Relaxed structures from a DFT study of the reaction H2 → H* + H* (dissociative adsorption) on bare Pt(111)

They can include metastable forms and reference structures, such as a clean host or a free molecule. Learned potentials proposed many of the starting structures, and made any amorphous part.

A slab (H2Pt64), relaxed in r2SCAN+rVV10 with the first 32 atoms held:
66
Lattice="11.1024 0 0 -5.5512 9.615 0 0 0 22.5" pbc="T T F"
Pt 0 1.603 6
Pt 2.776 1.603 6
Pt 5.551 1.603 6
Pt 8.327 1.603 6
Pt -1.388 4.006 6
Pt 1.388 4.006 6
Pt 4.163 4.006 6
Pt 6.939 4.006 6
Pt -2.776 6.41 6
Pt 0 6.41 6
Pt 2.776 6.41 6
Pt 5.551 6.41 6
Pt -4.163 8.814 6
Pt -1.388 8.814 6
Pt 1.388 8.814 6
Pt 4.163 8.814 6
Pt 1.388 0.801 8.266
Pt 4.163 0.801 8.266
Pt 6.939 0.801 8.266
Pt 9.715 0.801 8.266
Pt 0 3.205 8.266
Pt 2.776 3.205 8.266
Pt 5.551 3.205 8.266
Pt 8.327 3.205 8.266
Pt -1.388 5.609 8.266
Pt 1.388 5.609 8.266
Pt 4.163 5.609 8.266
Pt 6.939 5.609 8.266
Pt -2.776 8.012 8.266
Pt 0 8.012 8.266
Pt 2.776 8.012 8.266
Pt 5.551 8.012 8.266
Pt 0 0 10.509
Pt 2.776 0 10.51
Pt 5.551 0 10.509
Pt 8.326 0 10.508
Pt -1.387 2.404 10.509
Pt 1.388 2.404 10.509
Pt 4.163 2.404 10.51
Pt 6.939 2.405 10.51
Pt -2.777 4.808 10.51
Pt 0 4.808 10.508
Pt 2.776 4.808 10.509
Pt 5.552 4.807 10.511
Pt -4.164 7.212 10.51
Pt -1.388 7.212 10.509
Pt 1.388 7.211 10.509
Pt 4.163 7.211 10.509
Pt 0.001 1.602 12.789
Pt 2.776 1.603 12.79
Pt 5.549 1.603 12.788
Pt 8.328 1.602 12.787
Pt -1.386 4.007 12.788
Pt 1.388 4.007 12.789
Pt 4.161 4.007 12.79
Pt 6.938 4.008 12.798
Pt -2.776 6.413 12.789
Pt 0 6.41 12.789
Pt 2.775 6.41 12.79
Pt 5.55 6.412 12.79
Pt -4.163 8.815 12.79
Pt -1.388 8.814 12.789
Pt 1.388 8.814 12.788
Pt 4.163 8.814 12.789
H 7.353 3.836 15.419
H 6.802 4.002 15.898

A slab (H2Pt64), relaxed in r2SCAN+rVV10 with the first 32 atoms held:
66
Lattice="11.1024 0 0 -5.5512 9.615 0 0 0 22.5" pbc="T T F"
Pt 0 1.603 6
Pt 2.776 1.603 6
Pt 5.551 1.603 6
Pt 8.327 1.603 6
Pt -1.388 4.006 6
Pt 1.388 4.006 6
Pt 4.163 4.006 6
Pt 6.939 4.006 6
Pt -2.776 6.41 6
Pt 0 6.41 6
Pt 2.776 6.41 6
Pt 5.551 6.41 6
Pt -4.163 8.814 6
Pt -1.388 8.814 6
Pt 1.388 8.814 6
Pt 4.163 8.814 6
Pt 1.388 0.801 8.266
Pt 4.163 0.801 8.266
Pt 6.939 0.801 8.266
Pt 9.715 0.801 8.266
Pt 0 3.205 8.266
Pt 2.776 3.205 8.266
Pt 5.551 3.205 8.266
Pt 8.327 3.205 8.266
Pt -1.388 5.609 8.266
Pt 1.388 5.609 8.266
Pt 4.163 5.609 8.266
Pt 6.939 5.609 8.266
Pt -2.776 8.012 8.266
Pt 0 8.012 8.266
Pt 2.776 8.012 8.266
Pt 5.551 8.012 8.266
Pt -1.388 2.403 10.509
Pt 1.388 2.403 10.509
Pt 4.163 2.403 10.51
Pt 6.938 2.405 10.511
Pt 0 4.807 10.508
Pt 2.776 4.807 10.509
Pt 5.552 4.806 10.512
Pt 8.325 4.806 10.51
Pt -4.164 7.211 10.51
Pt -1.388 7.21 10.508
Pt 1.388 7.21 10.509
Pt 4.163 7.21 10.509
Pt -2.776 9.614 10.509
Pt 0 9.614 10.509
Pt 2.775 9.614 10.508
Pt 5.551 9.614 10.509
Pt 0 1.6 12.789
Pt 2.774 1.6 12.79
Pt 5.549 1.599 12.788
Pt 8.328 1.599 12.787
Pt -1.387 4.003 12.788
Pt 1.387 4.004 12.789
Pt 4.16 4.004 12.79
Pt 6.938 4.004 12.8
Pt -2.776 6.41 12.788
Pt -0.001 6.407 12.789
Pt 2.775 6.407 12.79
Pt 5.55 6.41 12.79
Pt -4.164 8.812 12.79
Pt -1.389 8.811 12.789
Pt 1.387 8.812 12.789
Pt 4.162 8.811 12.789
H 6.584 4.146 15.363
H 7.079 3.894 15.866

A slab (H2Pt64), relaxed in r2SCAN+rVV10 with the first 32 atoms held:
66
Lattice="11.1024 0 0 -5.5512 9.615 0 0 0 22.5" pbc="T T F"
Pt 0 1.602 6
Pt 2.776 1.602 6
Pt 5.551 1.602 6
Pt 8.327 1.602 6
Pt -1.388 4.006 6
Pt 1.388 4.006 6
Pt 4.163 4.006 6
Pt 6.939 4.006 6
Pt -2.776 6.41 6
Pt 0 6.41 6
Pt 2.776 6.41 6
Pt 5.551 6.41 6
Pt -4.163 8.814 6
Pt -1.388 8.814 6
Pt 1.388 8.814 6
Pt 4.163 8.814 6
Pt 1.388 0.801 8.266
Pt 4.163 0.801 8.266
Pt 6.939 0.801 8.266
Pt 9.715 0.801 8.266
Pt 0 3.205 8.266
Pt 2.776 3.205 8.266
Pt 5.551 3.205 8.266
Pt 8.327 3.205 8.266
Pt -1.388 5.609 8.266
Pt 1.388 5.609 8.266
Pt 4.163 5.609 8.266
Pt 6.939 5.609 8.266
Pt -2.776 8.012 8.266
Pt 0 8.012 8.266
Pt 2.776 8.012 8.266
Pt 5.551 8.012 8.266
Pt 0 -0.001 10.509
Pt 2.776 0 10.509
Pt 5.552 0 10.508
Pt 8.326 0 10.508
Pt -1.388 2.403 10.509
Pt 1.388 2.404 10.509
Pt 4.164 2.403 10.509
Pt 6.939 2.405 10.511
Pt 0 4.808 10.508
Pt 2.776 4.808 10.508
Pt 5.553 4.807 10.51
Pt 8.325 4.806 10.511
Pt -4.163 7.211 10.509
Pt -1.388 7.21 10.508
Pt 1.387 7.211 10.509
Pt 4.163 7.211 10.508
Pt 0.001 1.602 12.789
Pt 2.775 1.602 12.788
Pt 5.549 1.601 12.788
Pt 8.329 1.6 12.789
Pt -1.385 4.004 12.789
Pt 1.388 4.006 12.788
Pt 4.162 4.006 12.788
Pt 6.94 4.005 12.798
Pt -2.775 6.411 12.788
Pt 0 6.409 12.788
Pt 2.776 6.41 12.788
Pt 5.552 6.412 12.788
Pt -4.163 8.814 12.789
Pt -1.388 8.813 12.788
Pt 1.387 8.814 12.788
Pt 4.164 8.813 12.788
H 7.219 3.752 15.404
H 6.831 4.128 15.922

A slab (H2Pt64), relaxed in r2SCAN+rVV10 with the first 32 atoms held:
66
Lattice="11.1024 0 0 -5.5512 9.615 0 0 0 22.5" pbc="T T F"
Pt 0 1.603 6
Pt 2.776 1.603 6
Pt 5.551 1.603 6
Pt 8.327 1.603 6
Pt -1.388 4.006 6
Pt 1.388 4.006 6
Pt 4.163 4.006 6
Pt 6.939 4.006 6
Pt -2.776 6.41 6
Pt 0 6.41 6
Pt 2.776 6.41 6
Pt 5.551 6.41 6
Pt -4.163 8.814 6
Pt -1.388 8.814 6
Pt 1.388 8.814 6
Pt 4.163 8.814 6
Pt 1.388 0.801 8.266
Pt 4.163 0.801 8.266
Pt 6.939 0.801 8.266
Pt 9.715 0.801 8.266
Pt 0 3.205 8.266
Pt 2.776 3.205 8.266
Pt 5.551 3.205 8.266
Pt 8.327 3.205 8.266
Pt -1.388 5.609 8.266
Pt 1.388 5.609 8.266
Pt 4.163 5.609 8.266
Pt 6.939 5.609 8.266
Pt -2.776 8.012 8.266
Pt 0 8.012 8.266
Pt 2.776 8.012 8.266
Pt 5.551 8.012 8.266
Pt 2.775 0.002 10.507
Pt 5.551 0.013 10.513
Pt 8.325 0.011 10.513
Pt 11.1 0.001 10.506
Pt 1.385 2.408 10.504
Pt 4.167 2.409 10.523
Pt 6.938 2.408 10.54
Pt 9.708 2.408 10.524
Pt -0.012 4.804 10.51
Pt 2.785 4.805 10.511
Pt 5.562 4.801 10.53
Pt 8.317 4.801 10.533
Pt -4.162 7.213 10.504
Pt -1.387 7.214 10.503
Pt 1.387 7.214 10.502
Pt 4.163 7.212 10.502
Pt 8.342 1.548 12.832
Pt 0.017 1.59 12.787
Pt 2.751 1.594 12.788
Pt 5.526 1.551 12.832
Pt -1.345 4.035 12.835
Pt 1.385 4.013 12.786
Pt 4.118 4.036 12.832
Pt -2.773 6.445 12.789
Pt 0.001 6.418 12.789
Pt 2.771 6.419 12.788
Pt 5.549 6.443 12.787
Pt -4.164 8.817 12.797
Pt -1.392 8.811 12.794
Pt 1.383 8.806 12.79
Pt 4.164 8.809 12.792
Pt 6.938 4.059 12.877
H 5.513 3.19 13.694
H 8.363 3.195 13.691

A slab (H2Pt64), relaxed in r2SCAN+rVV10 with the first 32 atoms held:
66
Lattice="11.1024 0 0 -5.5512 9.615 0 0 0 22.5" pbc="T T F"
Pt 0 1.603 6
Pt 2.776 1.603 6
Pt 5.551 1.603 6
Pt 8.327 1.603 6
Pt -1.388 4.006 6
Pt 1.388 4.006 6
Pt 4.163 4.006 6
Pt 6.939 4.006 6
Pt -2.776 6.41 6
Pt 0 6.41 6
Pt 2.776 6.41 6
Pt 5.551 6.41 6
Pt -4.163 8.814 6
Pt -1.388 8.814 6
Pt 1.388 8.814 6
Pt 4.163 8.814 6
Pt 1.388 0.801 8.266
Pt 4.163 0.801 8.266
Pt 6.939 0.801 8.266
Pt 9.715 0.801 8.266
Pt 0 3.205 8.266
Pt 2.776 3.205 8.266
Pt 5.551 3.205 8.266
Pt 8.327 3.205 8.266
Pt -1.388 5.609 8.266
Pt 1.388 5.609 8.266
Pt 4.163 5.609 8.266
Pt 6.939 5.609 8.266
Pt -2.776 8.012 8.266
Pt 0 8.012 8.266
Pt 2.776 8.012 8.266
Pt 5.551 8.012 8.266
Pt 8.325 0.01 10.511
Pt 1.386 2.404 10.506
Pt 4.163 2.403 10.504
Pt 6.941 2.415 10.531
Pt 9.708 2.405 10.523
Pt -0.012 4.802 10.513
Pt 2.775 4.808 10.503
Pt 5.562 4.802 10.532
Pt 8.323 4.805 10.539
Pt -1.399 7.203 10.513
Pt 1.387 7.21 10.502
Pt 4.172 7.203 10.512
Pt 6.936 7.205 10.523
Pt -2.776 9.613 10.506
Pt 0 9.612 10.503
Pt 5.547 9.612 10.504
Pt 8.324 1.548 12.835
Pt 0.019 1.589 12.788
Pt 2.773 1.6 12.793
Pt 5.525 1.581 12.787
Pt -1.333 4.014 12.83
Pt 1.392 4.007 12.792
Pt 4.132 3.99 12.788
Pt 0.006 6.412 12.79
Pt 2.767 6.407 12.791
Pt 5.504 6.431 12.836
Pt -2.743 6.453 12.832
Pt -4.167 8.836 12.788
Pt -1.385 8.815 12.791
Pt 1.383 8.804 12.79
Pt 4.157 8.809 12.789
Pt 6.892 3.977 12.88
H 8.358 3.18 13.694
H 6.939 5.649 13.693

A slab (H2Pt64), relaxed in r2SCAN+rVV10 with the first 32 atoms held:
66
Lattice="11.1024 0 0 -5.5512 9.615 0 0 0 22.5" pbc="T T F"
Pt 0 1.603 6
Pt 2.776 1.603 6
Pt 5.551 1.603 6
Pt 8.327 1.603 6
Pt -1.388 4.006 6
Pt 1.388 4.006 6
Pt 4.163 4.006 6
Pt 6.939 4.006 6
Pt -2.776 6.41 6
Pt 0 6.41 6
Pt 2.776 6.41 6
Pt 5.551 6.41 6
Pt -4.163 8.814 6
Pt -1.388 8.814 6
Pt 1.388 8.814 6
Pt 4.163 8.814 6
Pt 1.388 0.801 8.266
Pt 4.163 0.801 8.266
Pt 6.939 0.801 8.266
Pt 9.715 0.801 8.266
Pt 0 3.205 8.266
Pt 2.776 3.205 8.266
Pt 5.551 3.205 8.266
Pt 8.327 3.205 8.266
Pt -1.388 5.609 8.266
Pt 1.388 5.609 8.266
Pt 4.163 5.609 8.266
Pt 6.939 5.609 8.266
Pt -2.776 8.012 8.266
Pt 0 8.012 8.266
Pt 2.776 8.012 8.266
Pt 5.551 8.012 8.266
Pt 0.001 0.001 10.507
Pt 5.555 0.008 10.504
Pt 8.329 0.004 10.503
Pt -1.389 2.407 10.507
Pt 1.39 2.408 10.505
Pt 4.168 2.413 10.507
Pt 6.936 2.428 10.527
Pt -0.004 4.811 10.505
Pt 2.784 4.81 10.507
Pt 8.313 4.804 10.536
Pt -1.395 7.209 10.504
Pt 1.395 7.214 10.504
Pt 4.181 7.2 10.528
Pt 6.927 7.205 10.536
Pt -2.776 9.613 10.505
Pt 5.569 4.82 10.56
Pt 0.004 1.611 12.783
Pt 2.78 1.612 12.783
Pt 5.555 1.601 12.788
Pt 8.333 1.603 12.783
Pt -1.374 4.018 12.786
Pt 1.393 4.014 12.784
Pt 4.164 4.012 12.786
Pt -2.756 6.427 12.79
Pt 0.007 6.419 12.786
Pt 2.772 6.422 12.787
Pt -4.151 8.828 12.786
Pt -1.381 8.824 12.787
Pt 1.391 8.821 12.788
Pt 4.162 8.827 12.783
Pt 6.949 4.005 12.928
Pt 5.551 6.427 12.928
H 6.99 3.937 14.468
H 5.51 6.493 14.467

A slab (H2Pt64), relaxed in r2SCAN+rVV10 with the first 32 atoms held:
66
Lattice="11.1024 0 0 -5.5512 9.615 0 0 0 22.5" pbc="T T F"
Pt 0 1.602 6
Pt 2.776 1.602 6
Pt 5.551 1.602 6
Pt 8.327 1.602 6
Pt -1.388 4.006 6
Pt 1.388 4.006 6
Pt 4.163 4.006 6
Pt 6.939 4.006 6
Pt -2.776 6.41 6
Pt 0 6.41 6
Pt 2.776 6.41 6
Pt 5.551 6.41 6
Pt -4.163 8.814 6
Pt -1.388 8.814 6
Pt 1.388 8.814 6
Pt 4.163 8.814 6
Pt 1.388 0.801 8.266
Pt 4.163 0.801 8.266
Pt 6.939 0.801 8.266
Pt 9.715 0.801 8.266
Pt 0 3.205 8.266
Pt 2.776 3.205 8.266
Pt 5.551 3.205 8.266
Pt 8.327 3.205 8.266
Pt -1.388 5.609 8.266
Pt 1.388 5.609 8.266
Pt 4.163 5.609 8.266
Pt 6.939 5.609 8.266
Pt -2.776 8.012 8.266
Pt 0 8.012 8.266
Pt 2.776 8.012 8.266
Pt 5.551 8.012 8.266
Pt 5.553 0.011 10.511
Pt -1.388 2.404 10.502
Pt 1.39 2.404 10.505
Pt 4.17 2.405 10.522
Pt 6.937 2.416 10.531
Pt 0.001 4.809 10.502
Pt 2.787 4.803 10.512
Pt 5.555 4.805 10.539
Pt 8.315 4.803 10.531
Pt -1.397 7.204 10.511
Pt 1.388 7.211 10.501
Pt 4.174 7.203 10.512
Pt 6.941 7.204 10.523
Pt -2.772 9.613 10.503
Pt 2.775 9.613 10.502
Pt 5.551 9.612 10.505
Pt 0.002 1.601 12.792
Pt 2.757 1.59 12.786
Pt 5.554 1.55 12.834
Pt 8.354 1.583 12.786
Pt -1.357 3.993 12.786
Pt 1.384 4.007 12.79
Pt 4.108 4.014 12.831
Pt -2.729 6.434 12.835
Pt 0.009 6.409 12.789
Pt 2.769 6.414 12.789
Pt 5.517 6.453 12.831
Pt -4.161 8.836 12.786
Pt -1.383 8.81 12.787
Pt 1.393 8.806 12.788
Pt 4.16 8.816 12.79
Pt 6.985 3.98 12.878
H 5.523 3.181 13.693
H 6.945 5.648 13.694
